Relaxed structures from a DFT study of interstitial H near the interface of Si3N4 on Si(001)

They can include metastable forms and reference structures, such as a clean host or a free molecule. Learned potentials proposed many of the starting structures, and made any amorphous part.

A periodic cell (H37N144Si326, net moment 1 μB), relaxed in HSE06:
507
Lattice="11.5491 11.5491 0 -11.5491 11.5491 0 0.5542 0.4135 28.1478" pbc="T T T"
Si -4.994 8.946 0.033
Si 6.554 8.937 0.033
N -4.678 15.075 0.037
N 6.868 15.082 0.041
N -0.134 5.007 0.116
N -5.004 10.633 0.118
N 6.546 10.624 0.123
N -0.138 16.554 0.114
H 0.098 5.98 0.265
H 0.094 17.528 0.261
N -7.501 15.49 0.466
N 4.043 15.489 0.476
N -7.394 11.77 0.573
N 4.154 11.764 0.579
Si -1.841 12 0.8
Si 9.707 11.999 0.805
Si -1.622 4.552 0.989
Si -1.833 8.472 0.966
Si -1.625 16.097 0.983
Si -1.837 20.016 0.968
Si 2.496 3.461 1.147
Si -8.999 11.517 1.24
Si 2.547 11.515 1.241
Si 2.489 15.008 1.151
Si -5.901 15.349 1.215
Si 5.645 15.349 1.22
Si 2.825 7.72 1.352
Si -5.906 11.411 1.41
Si 5.643 11.405 1.413
Si 2.825 19.271 1.351
Si -6.332 7.833 1.56
Si 5.217 7.829 1.561
Si -1.581 2.365 2.22
Si -1.582 13.912 2.218
Si 2.134 5.656 2.351
Si -1.77 6.391 2.377
Si 2.133 17.207 2.35
Si -1.773 17.936 2.374
Si -5.655 5.807 2.514
Si -1.912 10.204 2.486
Si 9.635 10.203 2.486
Si -5.654 17.353 2.513
Si -9.376 9.638 2.587
Si 2.171 9.636 2.588
Si -5.554 13.463 2.576
Si 5.995 13.461 2.576
Si -9.271 13.354 2.707
Si 2.274 13.351 2.709
Si -5.826 9.68 2.934
Si 5.723 9.676 2.937
Si 0.194 6.056 3.701
Si -3.509 13.708 3.724
Si 8.039 13.71 3.726
Si 0.192 17.605 3.7
Si 0.21 2.154 3.785
Si -3.666 6.052 3.775
Si 0.106 9.884 3.769
Si 0.207 13.699 3.786
Si -3.666 17.6 3.775
Si 0.106 21.435 3.768
Si 3.976 5.77 3.889
Si 3.975 17.32 3.89
Si -3.718 9.85 3.956
Si 7.831 9.851 3.958
Si -7.394 13.478 4.059
Si 4.153 13.479 4.058
Si -7.699 9.737 4.227
Si 3.849 9.737 4.227
Si -3.612 4.08 5.118
Si 0.19 4.112 5.112
Si 0.179 7.926 5.14
Si -3.611 15.627 5.116
Si 0.192 15.66 5.108
Si 0.179 19.477 5.138
Si 0.178 0.231 5.188
Si -3.687 7.888 5.243
Si 7.864 7.888 5.242
Si -3.646 11.82 5.227
Si 0.174 11.776 5.191
Si 7.903 11.823 5.228
Si 3.961 7.7 5.317
Si -7.493 15.476 5.303
Si 4.057 15.477 5.303
Si 3.961 19.249 5.318
Si -7.532 11.672 5.499
Si 4.016 11.674 5.498
Si -1.713 4.063 6.518
Si -1.726 7.857 6.548
Si -1.709 15.608 6.512
Si -1.725 19.412 6.549
Si 2.072 4.035 6.562
Si -5.609 7.84 6.601
Si 5.942 7.843 6.597
Si 2.034 7.851 6.611
Si -1.728 11.729 6.597
Si 9.826 11.74 6.592
Si -5.519 15.581 6.558
Si 2.073 15.585 6.562
Si 6.03 15.584 6.562
Si 2.033 19.399 6.611
Si -5.524 11.735 6.687
Si 6.023 11.742 6.685
Si -9.526 11.757 6.686
Si 2.022 11.758 6.686
Si -1.725 2.157 7.917
Si -1.728 5.953 7.938
Si -1.724 9.765 7.942
Si -1.722 13.701 7.91
Si -1.719 17.5 7.929
Si -1.717 21.331 7.935
Si 2.049 2.158 7.985
Si -5.569 5.935 7.962
Si 2.065 5.938 7.958
Si -9.467 9.772 7.97
Si -5.563 9.756 7.976
Si 2.081 9.774 7.968
Si 5.988 9.762 7.969
Si -5.559 13.698 7.978
Si 2.051 13.708 7.985
Si 5.989 13.702 7.982
Si -5.568 17.483 7.953
Si 2.068 17.486 7.959
Si 0.149 2.157 9.348
Si 0.173 5.939 9.335
Si -3.652 5.954 9.318
Si 4.022 5.964 9.278
Si -3.641 9.73 9.329
Si 0.182 9.75 9.345
Si -7.518 9.778 9.303
Si 4.033 9.785 9.296
Si 7.915 9.763 9.314
Si -7.529 13.707 9.29
Si -3.622 13.699 9.306
Si 0.15 13.704 9.345
Si 4.021 13.711 9.294
Si 7.923 13.71 9.316
Si -3.644 17.501 9.297
Si 0.177 17.488 9.335
Si 4.022 17.511 9.287
Si 0.185 21.304 9.347
Si 0.183 0.183 10.626
Si -7.518 11.738 10.591
Si -3.626 11.723 10.579
Si 0.184 11.728 10.62
Si 4.034 11.741 10.592
Si 7.909 11.744 10.598
Si -3.655 4.073 10.719
Si 0.178 4.068 10.741
Si 4.014 4.076 10.67
Si -3.663 7.824 10.749
Si 0.192 7.825 10.742
Si 4.035 7.859 10.684
Si -3.647 15.617 10.698
Si 0.183 15.616 10.738
Si 4.014 15.625 10.682
Si -3.633 19.393 10.693
Si 0.2 19.377 10.742
Si 4.032 19.402 10.699
Si -5.564 11.754 11.886
Si 5.968 11.787 11.917
Si 5.974 7.875 12.033
Si -1.732 11.672 11.958
Si 9.813 11.679 11.965
Si -9.43 11.765 11.958
Si 2.12 11.761 11.95
Si -5.611 15.637 12.018
Si 5.929 15.643 12.047
Si -1.737 4.076 12.095
Si 2.127 4.09 12.086
Si -5.621 7.841 12.11
Si -1.734 7.784 12.113
Si 2.137 7.842 12.109
Si -1.736 15.624 12.083
Si 2.126 15.635 12.095
Si -1.733 19.341 12.091
Si 2.139 19.391 12.121
Si 9.8 9.76 13.344
Si -5.571 9.886 13.288
Si 2.086 9.864 13.323
Si 5.999 9.886 13.266
Si -1.721 13.61 13.256
Si 9.823 13.613 13.272
Si -5.623 13.653 13.258
Si 2.163 13.657 13.35
Si 5.9 13.684 13.316
Si 2.086 21.417 13.332
Si 2.16 2.12 13.351
Si -1.745 9.763 13.352
Si 5.968 5.969 13.461
Si -1.72 5.917 13.605
Si 2.166 5.943 13.586
Si -1.72 17.476 13.578
Si 2.161 17.489 13.598
Si 5.9 17.471 13.565
Si -3.673 13.571 14.51
Si 7.87 13.574 14.536
Si 0.193 2.021 14.603
Si 4.063 10.048 14.554
Si -7.504 10.062 14.593
Si 0.196 13.574 14.588
Si -3.679 9.747 14.679
Si 7.875 9.749 14.68
Si 0.169 9.781 14.706
Si -7.46 13.732 14.723
Si 0.16 21.317 14.7
Si 4.04 13.755 14.791
Si -3.72 5.852 14.929
Si -3.706 17.408 14.897
Si 0.247 5.917 15.002
Si 4.143 6.04 14.966
Si 0.234 17.472 14.977
Si 4.042 17.488 15.116
Si -3.696 11.734 15.916
Si 7.859 11.728 15.937
Si -7.433 8.241 15.978
Si 4.136 8.259 15.961
Si 0.102 11.727 16.013
Si 11.621 11.707 16.006
Si -3.58 15.297 16.048
Si 0.161 3.777 16.118
Si 7.779 7.871 16.139
Si 4.023 11.84 16.122
Si 0.222 15.34 16.093
Si 7.864 15.292 16.087
Si -3.776 7.878 16.153
Si 0.291 7.983 16.239
Si -7.568 11.88 16.163
Si -7.063 15.53 16.173
Si 0.292 19.522 16.239
Si 4.012 15.362 16.578
H -1.924 9.813 17.124
H 9.627 9.801 17.135
Si -1.768 3.154 17.301
Si -1.803 8.322 17.306
Si -1.854 12.233 17.274
Si 9.692 12.231 17.305
Si -1.687 14.7 17.275
Si -1.801 19.857 17.301
Si 2.353 8.676 17.383
Si -5.526 11.726 17.373
Si 6.033 11.701 17.392
Si -9.63 11.752 17.431
Si 1.999 11.787 17.392
Si 2.346 20.215 17.404
H 3.046 3.269 17.494
Si -5.648 8.547 17.468
Si 5.912 8.53 17.461
Si -5.249 14.791 17.609
Si 6.172 14.762 17.655
Si 1.839 14.857 17.733
Si 1.596 3.165 17.879
N 6.091 10.129 18.173
N -5.462 10.156 18.163
N 2.117 10.244 18.245
N -9.465 10.219 18.274
N -5.254 13.133 18.431
N 2.757 7.424 18.53
N 6.284 13.097 18.466
N 1.643 13.189 18.473
N 2.767 18.967 18.549
N 1.408 1.517 18.554
N -5.909 7.396 18.746
N 5.634 7.364 18.719
H -5.16 6.72 18.85
H 6.362 6.661 18.793
N -1.771 3.992 18.892
H 0.031 7.2 18.879
H -4.719 10.123 18.869
H 6.83 10.092 18.884
N -1.729 15.54 18.868
N -4.882 15.897 18.938
N 1.349 16.064 18.942
H 0.039 18.722 18.882
N 1.267 4.477 19.002
N 6.644 15.876 18.957
N 3.997 5.085 19.421
Si 4.162 6.817 19.393
N -0.403 9.881 19.429
Si -1.602 11.148 19.388
Si 9.894 11.13 19.434
N 4.021 16.643 19.439
Si 4.174 18.377 19.415
Si 1.35 7.339 19.529
Si 1.355 18.86 19.539
N -0.437 21.427 19.454
Si -1.714 8.711 19.619
Si -1.736 20.24 19.612
Si -3.338 4.062 19.695
Si -3.308 15.618 19.67
Si -0.272 4.22 19.815
Si 1.259 10.148 19.779
Si -0.207 15.787 19.758
Si 1.225 21.675 19.811
Si 0.801 12.912 20.038
Si 0.66 1.29 20.146
N 8.715 10.029 20.098
N -2.776 10.074 20.121
N -0.858 12.413 20.206
Si 6.41 13.239 20.227
Si -5.134 13.252 20.202
Si -6.189 15.844 20.162
Si 5.365 15.841 20.197
Si 2.455 4.888 20.258
Si 2.477 16.432 20.268
N 10.567 12.33 20.39
H -1.477 13.192 20.399
N 1.644 8.731 20.54
H 9.954 13.096 20.648
N -3.725 14.176 20.608
N 7.807 14.177 20.644
N 1.623 20.254 20.552
N 0.419 2.871 20.695
N 5.094 14.246 20.708
N -6.454 14.25 20.684
N 0.518 14.466 20.657
N 1.732 6.331 20.804
N 1.609 11.532 20.795
N 1.742 17.864 20.822
H -7.557 10.243 20.889
H 4.004 10.238 20.888
N -9.997 11.494 20.86
N -2.245 7.761 20.991
H -5.4 8.69 21.02
N -2.247 19.296 20.993
N -3.165 5.051 21.105
H 6.121 8.66 21.06
N -3.147 16.594 21.087
N 4.146 7.155 21.17
N 4.149 18.708 21.19
N -0.614 5.055 21.313
N -0.594 16.6 21.269
Si 2.574 7.713 21.523
N -5.558 12.119 21.49
N 5.992 12.11 21.514
Si 2.57 19.255 21.537
H -5.028 5.776 21.609
Si -3.185 9.222 21.598
Si 8.347 9.198 21.601
N -5.777 16.638 21.642
H -5.034 17.321 21.587
Si -1.961 6.152 21.704
N -4.912 9.238 21.724
N 6.622 9.216 21.748
N 5.779 16.641 21.671
Si -1.944 17.69 21.69
N 3.073 4.365 21.805
N 3.097 15.915 21.816
N -7.555 10.403 21.895
N 3.994 10.396 21.895
Si -0.296 15.023 22.041
Si -3.24 15.133 21.99
Si 8.281 15.146 22.021
Si -0.326 3.477 22.086
Si -6.669 13.341 22.144
Si 4.277 5.686 22.196
Si -8.9 11.464 22.248
Si 2.656 11.47 22.228
Si 4.884 13.336 22.166
Si 4.283 17.242 22.216
Si -5.84 10.583 22.285
Si 5.704 10.572 22.301
N -1.793 2.773 22.411
N -8.384 13.118 22.357
N 3.171 13.119 22.37
N -1.761 14.309 22.371
H 0.046 8.73 22.48
H 0.05 20.282 22.48
Si 2.495 3.098 22.834
H -0.528 11.573 22.811
H 11.015 11.568 22.816
Si 2.507 14.651 22.839
N -0.245 7.948 23.051
N 2.407 8.069 23.11
N -0.239 19.501 23.054
N 2.409 19.625 23.122
N 0.815 3.036 23.236
N -2.573 9.542 23.23
N 8.973 9.536 23.226
N 0.824 14.59 23.218
N -2.278 6.425 23.431
N -2.262 17.962 23.42
N -3.542 15.351 23.7
N 7.981 15.362 23.734
Si -1.732 8.085 23.832
N -9.451 10.838 23.823
N 2.089 10.836 23.798
N -0.66 11.53 23.819
N 10.888 11.525 23.826
N -6.112 13.571 23.807
N 5.439 13.572 23.824
Si -1.73 19.629 23.827
N 4.221 5.931 23.903
Si 1.105 7.418 23.937
N -3.323 12.49 23.864
N 8.218 12.489 23.881
Si -2.434 13.956 23.899
Si 9.089 13.964 23.933
N 4.219 17.487 23.921
Si 1.107 18.972 23.945
N -5.489 10.817 23.998
N 6.054 10.813 24.011
N 1.363 5.779 24.108
N 1.366 17.332 24.109
H 4.423 7.921 24.248
Si -2.32 11.078 24.183
Si 9.227 11.075 24.187
H 4.43 19.474 24.249
Si 2.66 9.247 24.306
Si 2.665 20.796 24.323
N 3.08 3.514 24.371
Si -4.96 12.426 24.441
N 3.08 15.066 24.381
Si -3.162 5.33 24.497
Si 6.583 12.419 24.456
H 0.607 16.817 24.543
Si -3.154 16.867 24.478
H 0.61 5.267 24.555
Si 2.834 5.187 24.746
N -7.251 8.825 24.697
N 4.292 8.825 24.692
Si 0.8 11.541 24.774
Si 0.445 14.293 24.843
Si 2.832 16.74 24.756
Si 0.797 23.087 24.784
Si 0.433 2.739 24.859
N -4.513 6.294 24.905
N -4.507 17.831 24.888
Si 5.491 5.629 25.011
Si 5.488 17.184 25.029
N -1.275 2.521 25.088
N -1.263 14.068 25.066
Si -7.085 14.329 25.063
Si 4.465 14.333 25.077
N 1.399 8.436 25.318
Si -5.988 9.769 25.285
Si 5.554 9.761 25.292
N 1.401 19.984 25.329
N 1.291 1.481 25.547
N 1.298 13.031 25.537
N -1.453 8.402 25.553
N -1.454 19.947 25.551
N -6.318 15.677 25.783
N 5.228 15.682 25.797
N 0.399 4.08 25.919
N -2.745 10.832 25.857
N 8.801 10.826 25.86
N 0.402 15.627 25.912
N -2.429 4.899 26.025
N -2.431 16.433 26.011
N 0.344 10.716 26.147
N 6.573 12.546 26.197
N -4.973 12.551 26.185
N 0.337 22.263 26.154
Si -1.243 3.731 26.267
N -4.567 8.835 26.287
N 6.979 8.827 26.285
Si 0.111 9.042 26.255
N -7.622 13.267 26.312
N 3.927 13.265 26.32
Si -1.24 15.27 26.251
Si 0.108 20.588 26.261
Si 6.767 7.06 26.44
Si -2.731 9.223 26.357
Si 8.816 9.216 26.356
N 2.818 5.324 26.488
Si -4.787 7.07 26.456
N -6.791 10.571 26.525
N 4.753 10.563 26.533
N 2.814 16.877 26.496
N 5.191 6.506 26.557
N 5.187 18.06 26.576
Si -9.237 13.258 26.948
Si 2.31 13.257 26.946
H -7.511 10.032 26.985
H 4.03 10.028 26.99
Si -3.551 11.932 27.032
Si 7.998 11.925 27.039
Si -6.507 12.173 27.001
Si 5.038 12.167 27.008
Si 4.444 5.049 27.066
Si 4.439 16.602 27.079
Si 1.426 4.563 27.171
Si 1.422 16.11 27.17
H -1.307 3.251 27.648
H -1.304 14.791 27.633
Si -2.964 5.09 27.693
N -3.767 6.585 27.706
Si -2.963 16.628 27.679
N -3.765 18.124 27.691
Si 0.446 11.074 27.825
Si 0.445 22.622 27.831
N 2.075 3.174 27.946
N -2.519 12.865 27.907
N 9.029 12.861 27.91
N 2.07 14.721 27.946
N 0.048 9.252 28.022
N -9.515 11.879 28.005
N 2.033 11.879 28.003
N 0.046 20.798 28.027
H -3.171 7.319 28.078
H 3 8.319 28.071
N -2.711 8.998 28.065
N 8.836 8.988 28.064
H -3.785 14.522 28.132
H 7.759 14.529 28.129
H -3.173 18.858 28.068
H 2.999 19.871 28.07
